Relaxed structures from a DFT study of TaF5 adsorbed on bare NiSi(010), in the setting Pnma, whose b is the shortest axis

They can include metastable forms and reference structures, such as a clean host or a free molecule. Learned potentials proposed many of the starting structures, and made any amorphous part.

A slab (F5Ni40Si40Ta), relaxed in r2SCAN+rVV10 with the first 32 atoms held:
86
Lattice="10.1792 0 0 0 11.0949 0 0 0 28" pbc="T T F"
Si 4.181 0.468 5
Si 9.271 0.468 5
Si 1.636 2.305 5
Si 6.726 2.305 5
Ni 5.048 3.819 5
Ni 10.138 3.819 5
Ni 2.503 4.502 5
Ni 7.593 4.502 5
Si 4.181 6.016 5
Si 9.271 6.016 5
Si 1.636 7.853 5
Si 6.726 7.853 5
Ni 5.048 9.367 5
Ni 10.138 9.367 5
Ni 2.503 10.049 5
Ni 7.593 10.049 5
Ni 2.586 1.046 6.674
Ni 7.676 1.046 6.674
Ni 0.041 1.728 6.674
Ni 5.131 1.728 6.674
Si 3.453 3.242 6.674
Si 8.543 3.242 6.674
Si 0.908 5.079 6.674
Si 5.998 5.079 6.674
Ni 2.586 6.593 6.674
Ni 7.676 6.593 6.674
Ni 0.041 7.276 6.674
Ni 5.131 7.276 6.674
Si 3.453 8.79 6.674
Si 8.543 8.79 6.674
Si 0.908 10.627 6.674
Si 5.998 10.627 6.674
Si 6.715 2.302 8.339
Ni 5.03 3.789 8.346
Ni 7.58 4.496 8.321
Si 4.172 5.969 8.308
Si 9.269 5.997 8.313
Si 1.618 7.886 8.299
Si 6.724 7.897 8.305
Ni 10.123 9.389 8.335
Ni 7.591 10.075 8.337
Si 4.182 0.49 8.355
Si 9.279 0.491 8.363
Si 1.623 2.281 8.362
Ni 10.13 3.801 8.359
Ni 2.486 4.465 8.388
Ni 5.037 9.39 8.364
Ni 2.493 10.08 8.36
Ni 2.574 6.595 9.932
Ni 7.676 6.617 9.916
Ni 5.13 7.241 9.925
Ni 7.666 1.076 10.022
Si 8.543 3.261 10.027
Si 0.863 5.136 9.993
Si 6.006 5.098 9.984
Ni 0.036 7.294 9.961
Si 3.429 8.723 9.957
Si 8.551 8.793 10.013
Si 0.901 10.626 10.049
Si 6.039 10.626 10.04
Ni 2.578 1.069 10.081
Ni 0.029 1.707 10.107
Ni 5.131 1.697 10.081
Si 3.477 3.213 10.081
Ni 5.018 9.257 11.449
Ni 10.057 3.934 11.547
Ni 2.444 4.567 11.486
Ni 7.574 4.596 11.534
Si 4.221 0.269 11.611
Si 9.21 0.341 11.637
Si 1.571 2.475 11.648
Si 6.767 2.482 11.622
Ni 5.029 3.892 11.555
Si 4.199 5.996 11.602
Si 6.759 7.824 11.624
Si 1.684 7.89 11.607
Ni 10.123 9.336 11.586
Ni 2.487 10.015 11.587
Ni 7.538 9.969 11.581
Si 9.275 6.079 11.667
F 4.3 0.831 13.224
F 1.705 1.644 13.152
Ta 2.471 10.815 13.921
F 0.789 10.362 14.501
F 3.437 9.438 14.653
F 2.896 0.978 15.239

A slab (F5Ni40Si40Ta), relaxed in r2SCAN+rVV10 with the first 32 atoms held:
86
Lattice="10.1792 0 0 0 11.0949 0 0 0 28" pbc="T T F"
Si 4.181 0.468 5
Si 9.271 0.468 5
Si 1.636 2.305 5
Si 6.726 2.305 5
Ni 5.048 3.819 5
Ni 10.138 3.819 5
Ni 2.503 4.502 5
Ni 7.593 4.502 5
Si 4.181 6.016 5
Si 9.271 6.016 5
Si 1.636 7.853 5
Si 6.726 7.853 5
Ni 5.048 9.367 5
Ni 10.138 9.367 5
Ni 2.503 10.049 5
Ni 7.593 10.049 5
Ni 2.586 1.046 6.674
Ni 7.676 1.046 6.674
Ni 0.041 1.728 6.674
Ni 5.131 1.728 6.674
Si 3.453 3.242 6.674
Si 8.543 3.242 6.674
Si 0.908 5.079 6.674
Si 5.998 5.079 6.674
Ni 2.586 6.593 6.674
Ni 7.676 6.593 6.674
Ni 0.041 7.276 6.674
Ni 5.131 7.276 6.674
Si 3.453 8.79 6.674
Si 8.543 8.79 6.674
Si 0.908 10.627 6.674
Si 5.998 10.627 6.674
Si 4.175 5.842 8.191
Si 9.254 5.847 8.193
Si 1.637 8.022 8.191
Si 6.729 8.025 8.189
Si 4.176 0.56 8.408
Si 9.265 0.574 8.432
Si 1.615 2.203 8.404
Si 6.713 2.198 8.419
Ni 5.034 3.722 8.363
Ni 10.116 3.72 8.371
Ni 2.475 4.386 8.412
Ni 7.552 4.387 8.4
Ni 5.017 9.464 8.351
Ni 10.105 9.469 8.352
Ni 2.484 10.146 8.372
Ni 7.576 10.15 8.377
Ni 2.579 6.611 9.633
Ni 7.651 6.612 9.629
Ni 0.031 7.27 9.61
Ni 5.128 7.26 9.602
Si 0.842 5.181 9.902
Si 3.429 8.713 9.911
Si 8.511 8.716 9.915
Si 5.921 5.15 9.961
Ni 2.557 1.088 10.188
Ni 7.641 1.102 10.245
Ni 5.103 1.646 10.234
Si 3.553 3.31 10.195
Si 8.656 3.337 10.216
Si 0.952 10.532 10.18
Si 6.04 10.528 10.182
Ni 0.014 1.655 10.279
Si 6.662 2.805 11.546
Ni 7.575 4.943 11.496
Ni 2.469 4.956 11.529
Ni 5.008 8.893 11.536
Ni 10.098 8.905 11.535
Si 9.229 0.005 11.646
Si 1.601 2.728 11.584
Si 4.234 6.507 11.562
Si 9.31 6.497 11.579
Si 1.715 7.437 11.603
Si 6.822 7.45 11.602
Ni 2.434 9.654 11.621
Ni 7.526 9.671 11.625
Si 4.13 11.087 11.626
Ni 10.112 4.282 11.686
Ni 4.948 4.272 11.754
F 2.014 2.352 13.189
F 4.321 3.811 13.793
Ta 2.491 4.41 14.009
F 0.612 4.527 14.175
F 2.896 6.039 14.746
F 2.49 3.268 15.485

A slab (F5Ni40Si40Ta), relaxed in r2SCAN+rVV10 with the first 32 atoms held:
86
Lattice="10.1792 0 0 0 11.0949 0 0 0 28" pbc="T T F"
Si 4.181 0.468 5
Si 9.271 0.468 5
Si 1.636 2.305 5
Si 6.726 2.305 5
Ni 5.048 3.819 5
Ni 10.138 3.819 5
Ni 2.503 4.502 5
Ni 7.593 4.502 5
Si 4.181 6.016 5
Si 9.271 6.016 5
Si 1.636 7.853 5
Si 6.726 7.853 5
Ni 5.048 9.367 5
Ni 10.138 9.367 5
Ni 2.503 10.049 5
Ni 7.593 10.049 5
Ni 2.586 1.046 6.674
Ni 7.676 1.046 6.674
Ni 0.041 1.728 6.674
Ni 5.131 1.728 6.674
Si 3.453 3.242 6.674
Si 8.543 3.242 6.674
Si 0.908 5.079 6.674
Si 5.998 5.079 6.674
Ni 2.586 6.593 6.674
Ni 7.676 6.593 6.674
Ni 0.041 7.276 6.674
Ni 5.131 7.276 6.674
Si 3.453 8.79 6.674
Si 8.543 8.79 6.674
Si 0.908 10.627 6.674
Si 5.998 10.627 6.674
Si 4.169 5.826 8.179
Si 9.265 5.828 8.18
Si 1.626 8.046 8.176
Si 6.723 8.045 8.172
Si 4.184 0.573 8.428
Si 9.273 0.592 8.444
Si 1.606 2.198 8.409
Si 6.719 2.195 8.417
Ni 5.037 3.709 8.37
Ni 10.11 3.71 8.385
Ni 2.458 4.376 8.396
Ni 7.558 4.381 8.379
Ni 5.011 9.477 8.358
Ni 10.099 9.489 8.37
Ni 2.482 10.16 8.381
Ni 7.58 10.161 8.364
Ni 2.565 6.615 9.574
Ni 7.67 6.622 9.571
Ni 0.027 7.261 9.585
Ni 5.121 7.26 9.578
Si 0.842 5.172 9.922
Si 5.966 5.176 9.886
Si 3.415 8.698 9.895
Si 8.505 8.714 9.902
Ni 2.554 1.083 10.183
Ni 7.662 1.097 10.201
Si 3.537 3.287 10.175
Si 8.552 3.301 10.206
Si 6.09 10.54 10.179
Si 0.886 10.576 10.202
Ni 0.007 1.688 10.339
Ni 5.128 1.66 10.279
Ni 2.491 4.944 11.429
Ni 7.545 4.962 11.462
Ni 5.024 8.91 11.473
Ni 10.087 8.895 11.506
Si 1.634 2.783 11.577
Ni 4.995 4.214 11.594
Ni 10.055 4.203 11.645
Si 4.26 6.44 11.558
Si 9.333 6.452 11.563
Si 1.726 7.446 11.552
Si 6.795 7.387 11.571
Ni 7.516 9.601 11.639
Ni 2.422 9.685 11.575
Si 4.14 11.085 11.568
Si 9.18 0.018 11.75
Si 6.68 2.712 11.723
F 1.803 2.138 13.182
F 7.048 2.132 13.187
Ta 10.074 1.288 13.735
F 9.658 3.14 13.773
F 1.117 0.132 14.505
F 8.789 0.881 14.984

A slab (F5Ni40Si40Ta), relaxed in r2SCAN+rVV10 with the first 32 atoms held:
86
Lattice="10.1792 0 0 0 11.0949 0 0 0 28" pbc="T T F"
Si 4.181 0.468 5
Si 9.271 0.468 5
Si 1.636 2.305 5
Si 6.726 2.305 5
Ni 5.048 3.819 5
Ni 10.138 3.819 5
Ni 2.503 4.502 5
Ni 7.593 4.502 5
Si 4.181 6.016 5
Si 9.271 6.016 5
Si 1.636 7.853 5
Si 6.726 7.853 5
Ni 5.048 9.367 5
Ni 10.138 9.367 5
Ni 2.503 10.049 5
Ni 7.593 10.049 5
Ni 2.586 1.046 6.674
Ni 7.676 1.046 6.674
Ni 0.041 1.728 6.674
Ni 5.131 1.728 6.674
Si 3.453 3.242 6.674
Si 8.543 3.242 6.674
Si 0.908 5.079 6.674
Si 5.998 5.079 6.674
Ni 2.586 6.593 6.674
Ni 7.676 6.593 6.674
Ni 0.041 7.276 6.674
Ni 5.131 7.276 6.674
Si 3.453 8.79 6.674
Si 8.543 8.79 6.674
Si 0.908 10.627 6.674
Si 5.998 10.627 6.674
Si 9.269 5.849 8.199
Si 4.186 5.874 8.208
Si 1.633 8.007 8.207
Si 6.718 8.012 8.198
Ni 2.473 4.418 8.342
Si 4.159 0.567 8.411
Si 9.268 0.552 8.393
Si 1.633 2.217 8.415
Si 6.716 2.213 8.404
Ni 5.031 3.73 8.378
Ni 10.12 3.724 8.371
Ni 7.564 4.389 8.395
Ni 5.018 9.47 8.384
Ni 10.101 9.464 8.374
Ni 2.483 10.14 8.396
Ni 7.58 10.146 8.361
Ni 7.672 6.605 9.636
Ni 0.026 7.253 9.638
Ni 2.588 6.608 9.656
Ni 5.138 7.271 9.685
Si 0.88 5.158 9.921
Si 5.959 5.167 9.916
Si 3.427 8.702 9.937
Si 8.489 8.72 9.928
Si 3.489 3.325 10.149
Si 6.055 10.602 10.145
Ni 7.679 1.096 10.208
Ni 0.01 1.674 10.171
Ni 5.109 1.691 10.202
Si 8.593 3.289 10.2
Si 0.901 10.577 10.174
Ni 2.529 1.117 10.267
Ni 2.478 4.93 11.52
Ni 7.547 4.885 11.497
Ni 10.088 8.948 11.493
Ni 5.07 9.047 11.488
Si 4.084 0.073 11.583
Si 6.667 2.705 11.647
Si 1.591 2.769 11.613
Ni 4.978 4.157 11.598
Ni 10.069 4.192 11.625
Si 4.297 6.373 11.631
Si 9.339 6.402 11.587
Si 1.696 7.46 11.592
Si 6.841 7.526 11.556
Ni 2.405 9.697 11.592
Ni 7.529 9.783 11.742
Si 9.283 0.057 11.78
F 9.735 0.799 13.137
F 4.63 0.615 13.192
F 6.887 1.789 13.195
Ta 6.515 10.84 13.571
F 5.592 9.564 14.527
F 7.839 10.973 14.834

A slab (F5Ni40Si40Ta), relaxed in r2SCAN+rVV10 with the first 32 atoms held:
86
Lattice="10.1792 0 0 0 11.0949 0 0 0 28" pbc="T T F"
Si 4.181 0.468 5
Si 9.271 0.468 5
Si 1.636 2.305 5
Si 6.726 2.305 5
Ni 5.048 3.819 5
Ni 10.138 3.819 5
Ni 2.503 4.502 5
Ni 7.593 4.502 5
Si 4.181 6.016 5
Si 9.271 6.016 5
Si 1.636 7.853 5
Si 6.726 7.853 5
Ni 5.048 9.367 5
Ni 10.138 9.367 5
Ni 2.503 10.049 5
Ni 7.593 10.049 5
Ni 2.586 1.046 6.674
Ni 7.676 1.046 6.674
Ni 0.041 1.728 6.674
Ni 5.131 1.728 6.674
Si 3.453 3.242 6.674
Si 8.543 3.242 6.674
Si 0.908 5.079 6.674
Si 5.998 5.079 6.674
Ni 2.586 6.593 6.674
Ni 7.676 6.593 6.674
Ni 0.041 7.276 6.674
Ni 5.131 7.276 6.674
Si 3.453 8.79 6.674
Si 8.543 8.79 6.674
Si 0.908 10.627 6.674
Si 5.998 10.627 6.674
Si 4.152 5.835 8.191
Si 9.247 5.835 8.195
Si 6.692 8.039 8.193
Si 1.589 8.052 8.191
Si 4.161 0.579 8.372
Si 9.262 0.587 8.373
Si 1.642 2.2 8.38
Si 6.731 2.209 8.364
Ni 5.021 3.693 8.381
Ni 10.111 3.688 8.38
Ni 2.478 4.369 8.407
Ni 7.57 4.372 8.411
Ni 10.09 9.519 8.44
Ni 2.462 10.182 8.381
Ni 7.576 10.165 8.356
Ni 5.027 9.519 8.462
Ni 2.553 6.63 9.595
Ni 7.651 6.632 9.61
Ni 0.004 7.249 9.631
Ni 5.083 7.261 9.628
Si 0.851 5.169 9.824
Si 5.945 5.178 9.819
Si 3.34 8.728 9.864
Si 8.459 8.714 9.88
Ni 2.622 1.276 10.223
Ni 7.705 1.289 10.208
Ni 0.071 1.545 10.192
Ni 5.168 1.561 10.165
Si 6.349 10.53 10.356
Si 3.845 3.413 10.459
Si 8.946 3.42 10.469
Si 1.394 10.488 10.515
Si 6.433 3.043 11.347
Si 9.049 10.901 11.291
Si 1.344 3.02 11.357
Ni 2.491 4.935 11.429
Ni 7.597 4.956 11.44
Ni 5.043 9.008 11.428
Ni 10.156 8.975 11.422
Si 4.01 11.055 11.478
Si 3.792 6.888 11.678
Si 1.252 7.001 11.699
Si 6.337 6.998 11.672
Ni 5.065 4.969 11.838
Ni 10.145 4.997 11.844
Si 8.87 6.952 11.752
Ni 7.565 9.026 11.9
Ni 2.599 8.946 11.959
F 4.33 0.365 13.111
Ta 4.887 9.43 13.919
F 6.779 9.793 13.9
F 2.967 9.344 14.098
F 5.106 7.771 14.675
F 4.88 10.59 15.378

A slab (F5Ni40Si40Ta), relaxed in r2SCAN+rVV10 with the first 32 atoms held:
86
Lattice="10.1792 0 0 0 11.0949 0 0 0 28" pbc="T T F"
Si 4.181 0.468 5
Si 9.271 0.468 5
Si 1.636 2.305 5
Si 6.726 2.305 5
Ni 5.048 3.819 5
Ni 10.138 3.819 5
Ni 2.503 4.502 5
Ni 7.593 4.502 5
Si 4.181 6.016 5
Si 9.271 6.016 5
Si 1.636 7.853 5
Si 6.726 7.853 5
Ni 5.048 9.367 5
Ni 10.138 9.367 5
Ni 2.503 10.049 5
Ni 7.593 10.049 5
Ni 2.586 1.046 6.674
Ni 7.676 1.046 6.674
Ni 0.041 1.728 6.674
Ni 5.131 1.728 6.674
Si 3.453 3.242 6.674
Si 8.543 3.242 6.674
Si 0.908 5.079 6.674
Si 5.998 5.079 6.674
Ni 2.586 6.593 6.674
Ni 7.676 6.593 6.674
Ni 0.041 7.276 6.674
Ni 5.131 7.276 6.674
Si 3.453 8.79 6.674
Si 8.543 8.79 6.674
Si 0.908 10.627 6.674
Si 5.998 10.627 6.674
Si 4.148 5.83 8.193
Si 9.223 5.817 8.191
Si 1.607 8.034 8.191
Si 6.702 8.034 8.194
Si 4.186 0.566 8.364
Si 9.276 0.575 8.381
Si 1.617 2.196 8.372
Si 6.717 2.187 8.373
Ni 5.032 3.704 8.355
Ni 10.097 3.687 8.381
Ni 7.545 4.35 8.439
Ni 5.025 9.498 8.412
Ni 10.112 9.5 8.408
Ni 2.477 10.176 8.382
Ni 7.565 10.181 8.38
Ni 2.483 4.35 8.461
Ni 2.539 6.607 9.627
Ni 7.639 6.62 9.631
Ni 0.008 7.238 9.596
Ni 5.106 7.237 9.61
Si 3.4 8.691 9.819
Si 8.485 8.699 9.824
Si 0.795 5.141 9.863
Si 5.914 5.154 9.88
Ni 2.624 1.213 10.165
Ni 7.706 1.229 10.192
Ni 0.077 1.498 10.223
Ni 5.161 1.486 10.209
Si 3.804 3.34 10.354
Si 9.029 3.381 10.516
Si 6.401 10.449 10.469
Si 1.301 10.457 10.46
Si 6.506 2.968 11.292
Si 3.888 10.825 11.348
Ni 2.498 4.861 11.428
Ni 7.612 4.894 11.423
Ni 5.052 8.913 11.44
Ni 10.126 8.934 11.428
Si 8.978 10.849 11.357
Si 1.466 2.813 11.478
Si 3.792 6.87 11.672
Si 8.886 6.868 11.699
Si 1.246 6.98 11.679
Si 6.325 6.916 11.752
Ni 2.521 8.899 11.839
Ni 7.6 8.871 11.845
Ni 5.021 4.84 11.9
Ni 0.055 4.924 11.959
F 1.786 2.405 13.11
F 4.237 4.058 13.889
Ta 2.345 4.429 13.919
F 0.426 4.516 14.1
F 2.571 6.086 14.679
F 2.339 3.271 15.38

A slab (F5Ni40Si40Ta), relaxed in r2SCAN+rVV10 with the first 32 atoms held:
86
Lattice="10.1792 0 0 0 11.0949 0 0 0 28" pbc="T T F"
Si 4.181 0.468 5
Si 9.271 0.468 5
Si 1.636 2.305 5
Si 6.726 2.305 5
Ni 5.048 3.819 5
Ni 10.138 3.819 5
Ni 2.503 4.502 5
Ni 7.593 4.502 5
Si 4.181 6.016 5
Si 9.271 6.016 5
Si 1.636 7.853 5
Si 6.726 7.853 5
Ni 5.048 9.367 5
Ni 10.138 9.367 5
Ni 2.503 10.049 5
Ni 7.593 10.049 5
Ni 2.586 1.046 6.674
Ni 7.676 1.046 6.674
Ni 0.041 1.728 6.674
Ni 5.131 1.728 6.674
Si 3.453 3.242 6.674
Si 8.543 3.242 6.674
Si 0.908 5.079 6.674
Si 5.998 5.079 6.674
Ni 2.586 6.593 6.674
Ni 7.676 6.593 6.674
Ni 0.041 7.276 6.674
Ni 5.131 7.276 6.674
Si 3.453 8.79 6.674
Si 8.543 8.79 6.674
Si 0.908 10.627 6.674
Si 5.998 10.627 6.674
Si 4.147 5.829 8.193
Si 9.223 5.816 8.191
Si 1.607 8.035 8.19
Si 6.702 8.034 8.194
Si 4.187 0.565 8.364
Si 9.276 0.575 8.381
Si 1.616 2.194 8.373
Si 6.717 2.186 8.374
Ni 5.031 3.704 8.356
Ni 10.097 3.686 8.382
Ni 7.545 4.349 8.44
Ni 5.025 9.497 8.41
Ni 10.112 9.5 8.408
Ni 2.477 10.176 8.381
Ni 7.566 10.18 8.38
Ni 2.483 4.349 8.463
Ni 2.538 6.607 9.627
Ni 7.639 6.619 9.631
Ni 0.008 7.238 9.594
Ni 5.106 7.237 9.609
Si 3.401 8.691 9.819
Si 8.486 8.699 9.824
Si 0.795 5.14 9.863
Si 5.914 5.153 9.88
Ni 2.624 1.211 10.165
Ni 7.706 1.227 10.192
Ni 0.078 1.496 10.225
Ni 5.161 1.484 10.209
Si 3.804 3.337 10.355
Si 9.03 3.38 10.516
Si 6.401 10.447 10.469
Si 1.301 10.455 10.46
Si 6.507 2.966 11.291
Si 3.889 10.824 11.349
Ni 2.498 4.86 11.427
Ni 7.613 4.892 11.422
Ni 5.052 8.911 11.44
Ni 10.126 8.932 11.429
Si 8.979 10.847 11.358
Si 1.468 2.811 11.48
Si 3.792 6.869 11.671
Si 8.886 6.867 11.699
Si 1.247 6.979 11.677
Si 6.325 6.914 11.752
Ni 2.521 8.897 11.838
Ni 7.6 8.87 11.844
Ni 5.021 4.839 11.9
Ni 0.055 4.921 11.959
F 1.789 2.404 13.112
F 4.24 4.066 13.893
Ta 2.348 4.433 13.919
F 0.429 4.522 14.099
F 2.573 6.092 14.674
F 2.341 3.278 15.382

A slab (F5Ni40Si40Ta), relaxed in rev-vdW-DF2 with the first 32 atoms held:
86
Lattice="10.2708 0 0 0 11.1947 0 0 0 28.252" pbc="T T F"
Si 4.219 0.472 5.045
Si 9.354 0.472 5.045
Si 1.651 2.326 5.045
Si 6.787 2.326 5.045
Ni 5.093 3.853 5.045
Ni 10.229 3.853 5.045
Ni 2.526 4.543 5.045
Ni 7.661 4.543 5.045
Si 4.219 6.07 5.045
Si 9.354 6.07 5.045
Si 1.651 7.924 5.045
Si 6.787 7.924 5.045
Ni 5.093 9.451 5.045
Ni 10.229 9.451 5.045
Ni 2.526 10.139 5.045
Ni 7.661 10.139 5.045
Ni 2.609 1.055 6.734
Ni 7.745 1.055 6.734
Ni 0.041 1.744 6.734
Ni 5.177 1.744 6.734
Si 3.484 3.271 6.734
Si 8.62 3.271 6.734
Si 0.916 5.125 6.734
Si 6.052 5.125 6.734
Ni 2.609 6.652 6.734
Ni 7.745 6.652 6.734
Ni 0.041 7.341 6.734
Ni 5.177 7.341 6.734
Si 3.484 8.869 6.734
Si 8.62 8.869 6.734
Si 0.916 10.723 6.734
Si 6.052 10.723 6.734
Si 4.183 5.904 8.272
Si 9.319 5.902 8.273
Si 1.595 8.106 8.27
Si 6.739 8.097 8.274
Si 6.782 2.229 8.449
Ni 5.063 3.734 8.447
Ni 10.196 3.729 8.446
Ni 2.483 10.263 8.447
Ni 7.64 10.251 8.423
Si 4.184 0.585 8.451
Si 9.333 0.592 8.458
Si 1.644 2.221 8.466
Ni 2.503 4.41 8.472
Ni 7.639 4.412 8.477
Ni 5.072 9.607 8.536
Ni 10.189 9.606 8.51
Ni 2.577 6.689 9.697
Ni 7.72 6.695 9.714
Ni 0.007 7.308 9.731
Ni 5.132 7.323 9.739
Si 0.868 5.206 9.903
Si 6.009 5.216 9.902
Si 3.382 8.804 9.943
Si 8.55 8.797 9.948
Ni 2.626 1.272 10.32
Ni 7.761 1.282 10.306
Ni 0.054 1.57 10.293
Ni 5.201 1.587 10.258
Si 6.385 10.61 10.433
Si 3.837 3.448 10.503
Si 8.984 3.457 10.514
Si 1.357 10.57 10.554
Si 1.344 3.021 11.517
Si 6.481 3.043 11.506
Ni 2.498 4.965 11.545
Ni 10.23 9.063 11.535
Si 9.117 11.022 11.463
Ni 7.652 4.987 11.556
Ni 5.073 9.094 11.563
Si 4.038 11.161 11.588
Si 3.814 6.936 11.811
Si 1.251 7.069 11.821
Si 6.382 7.065 11.809
Ni 5.098 4.997 11.929
Ni 10.224 5.034 11.934
Si 8.938 7.003 11.879
Ni 2.6 9.024 12.038
Ni 7.632 9.099 11.973
F 4.351 0.39 13.248
Ta 4.901 9.565 14.091
F 6.777 9.995 14.056
F 2.975 9.427 14.251
F 5.173 7.887 14.824
F 4.841 10.717 15.572

A slab (F5Ni40Si40Ta), relaxed in vdW-DF2 with the first 32 atoms held:
86
Lattice="10.5823 0 0 0 11.5342 0 0 0 29.1088" pbc="T T F"
Si 4.347 0.486 5.198
Si 9.638 0.486 5.198
Si 1.701 2.396 5.198
Si 6.992 2.396 5.198
Ni 5.248 3.97 5.198
Ni 10.54 3.97 5.198
Ni 2.602 4.68 5.198
Ni 7.894 4.68 5.198
Si 4.347 6.254 5.198
Si 9.638 6.254 5.198
Si 1.701 8.164 5.198
Si 6.992 8.164 5.198
Ni 5.248 9.738 5.198
Ni 10.54 9.738 5.198
Ni 2.602 10.447 5.198
Ni 7.894 10.447 5.198
Ni 2.688 1.087 6.938
Ni 7.98 1.087 6.938
Ni 0.043 1.796 6.938
Ni 5.334 1.796 6.938
Si 3.59 3.37 6.938
Si 8.881 3.37 6.938
Si 0.944 5.28 6.938
Si 6.236 5.28 6.938
Ni 2.688 6.854 6.938
Ni 7.98 6.854 6.938
Ni 0.043 7.564 6.938
Ni 5.334 7.564 6.938
Si 3.59 9.138 6.938
Si 8.881 9.138 6.938
Si 0.944 11.048 6.938
Si 6.236 11.048 6.938
Si 9.589 6.116 8.543
Si 1.646 8.312 8.545
Si 4.301 6.126 8.55
Si 6.922 8.304 8.557
Ni 7.886 10.488 8.643
Si 4.291 0.568 8.684
Si 9.614 0.553 8.694
Si 1.67 2.33 8.716
Si 6.968 2.345 8.686
Ni 5.237 3.923 8.69
Ni 10.523 3.914 8.679
Ni 2.594 4.559 8.686
Ni 7.881 4.567 8.69
Ni 10.505 9.861 8.69
Ni 2.581 10.491 8.679
Ni 5.25 9.904 8.8
Ni 2.659 6.896 10.041
Ni 7.956 6.914 10.063
Ni 0.018 7.508 10.06
Ni 5.284 7.533 10.108
Si 0.925 5.363 10.2
Si 6.221 5.385 10.207
Si 8.867 9.05 10.218
Si 3.516 9.055 10.263
Ni 8.049 1.245 10.476
Ni 2.745 1.257 10.515
Ni 5.386 1.677 10.545
Ni 0.063 1.628 10.597
Si 6.599 10.953 10.741
Si 3.957 3.548 10.811
Si 9.235 3.528 10.816
Si 1.468 10.905 10.902
Ni 10.521 9.438 11.848
Si 4.208 0.074 11.905
Ni 2.509 4.987 11.876
Ni 7.825 5.018 11.884
Si 9.365 11.405 11.851
Si 1.019 3.22 12.038
Si 6.34 3.245 12.036
Ni 5.187 9.5 11.961
Si 1.159 7.305 12.235
Si 6.465 7.336 12.238
Ni 5.191 5.311 12.269
Ni 10.452 5.318 12.256
Si 3.768 7.134 12.277
Si 9.074 7.23 12.318
Ni 7.859 9.294 12.258
Ni 2.593 9.166 12.36
F 4.413 0.545 13.597
F 6.945 10.722 14.433
Ta 5.108 10.136 14.591
F 3.195 9.796 14.713
F 5.558 8.475 15.354
F 4.931 11.384 16.026

A slab (F5Ni40Si40Ta), relaxed in rev-vdW-DF2 with the first 32 atoms held:
86
Lattice="10.2708 0 0 0 11.1947 0 0 0 28.252" pbc="T T F"
Si 4.219 0.472 5.045
Si 9.354 0.472 5.045
Si 1.651 2.326 5.045
Si 6.787 2.326 5.045
Ni 5.093 3.853 5.045
Ni 10.229 3.853 5.045
Ni 2.526 4.543 5.045
Ni 7.661 4.543 5.045
Si 4.219 6.07 5.045
Si 9.354 6.07 5.045
Si 1.651 7.924 5.045
Si 6.787 7.924 5.045
Ni 5.093 9.451 5.045
Ni 10.229 9.451 5.045
Ni 2.526 10.139 5.045
Ni 7.661 10.139 5.045
Ni 2.609 1.055 6.734
Ni 7.745 1.055 6.734
Ni 0.041 1.744 6.734
Ni 5.177 1.744 6.734
Si 3.484 3.271 6.734
Si 8.62 3.271 6.734
Si 0.916 5.125 6.734
Si 6.052 5.125 6.734
Ni 2.609 6.652 6.734
Ni 7.745 6.652 6.734
Ni 0.041 7.341 6.734
Ni 5.177 7.341 6.734
Si 3.484 8.869 6.734
Si 8.62 8.869 6.734
Si 0.916 10.723 6.734
Si 6.052 10.723 6.734
Si 4.2 5.898 8.265
Si 9.337 5.9 8.265
Si 1.634 8.1 8.263
Si 6.772 8.096 8.257
Ni 5.078 3.751 8.443
Ni 7.624 4.422 8.449
Ni 5.057 9.558 8.424
Ni 10.191 9.569 8.436
Ni 2.502 10.241 8.448
Ni 7.642 10.241 8.434
Si 4.206 0.576 8.499
Si 9.335 0.587 8.502
Si 1.608 2.222 8.477
Si 6.762 2.213 8.492
Ni 10.198 3.754 8.456
Ni 2.486 4.42 8.463
Ni 2.599 6.683 9.7
Ni 7.737 6.686 9.691
Ni 0.028 7.327 9.7
Ni 5.168 7.322 9.701
Si 0.877 5.224 9.983
Si 6.031 5.214 9.972
Si 3.463 8.794 9.981
Si 8.595 8.803 9.985
Ni 2.572 1.092 10.263
Ni 7.724 1.103 10.292
Si 3.552 3.309 10.261
Si 8.62 3.321 10.283
Si 6.133 10.636 10.254
Si 0.897 10.673 10.276
Ni 0.004 1.707 10.366
Ni 5.167 1.678 10.359
Ni 2.503 4.953 11.549
Ni 7.617 4.98 11.574
Ni 5.072 9.02 11.59
Ni 10.181 9.005 11.617
Si 4.175 0.024 11.69
Si 1.611 2.769 11.692
Ni 5.039 4.226 11.68
Ni 10.15 4.232 11.687
Si 4.305 6.456 11.689
Si 9.43 6.478 11.694
Si 6.877 7.509 11.698
Si 1.753 7.56 11.682
Ni 7.598 9.734 11.72
Ni 2.45 9.8 11.665
Si 9.28 0.06 11.844
Si 6.727 2.713 11.83
F 1.78 2.042 13.296
F 7.049 2.118 13.315
Ta 10.209 1.075 13.975
F 9.735 2.885 14.16
F 1.254 11.115 14.625
F 8.924 0.471 15.163
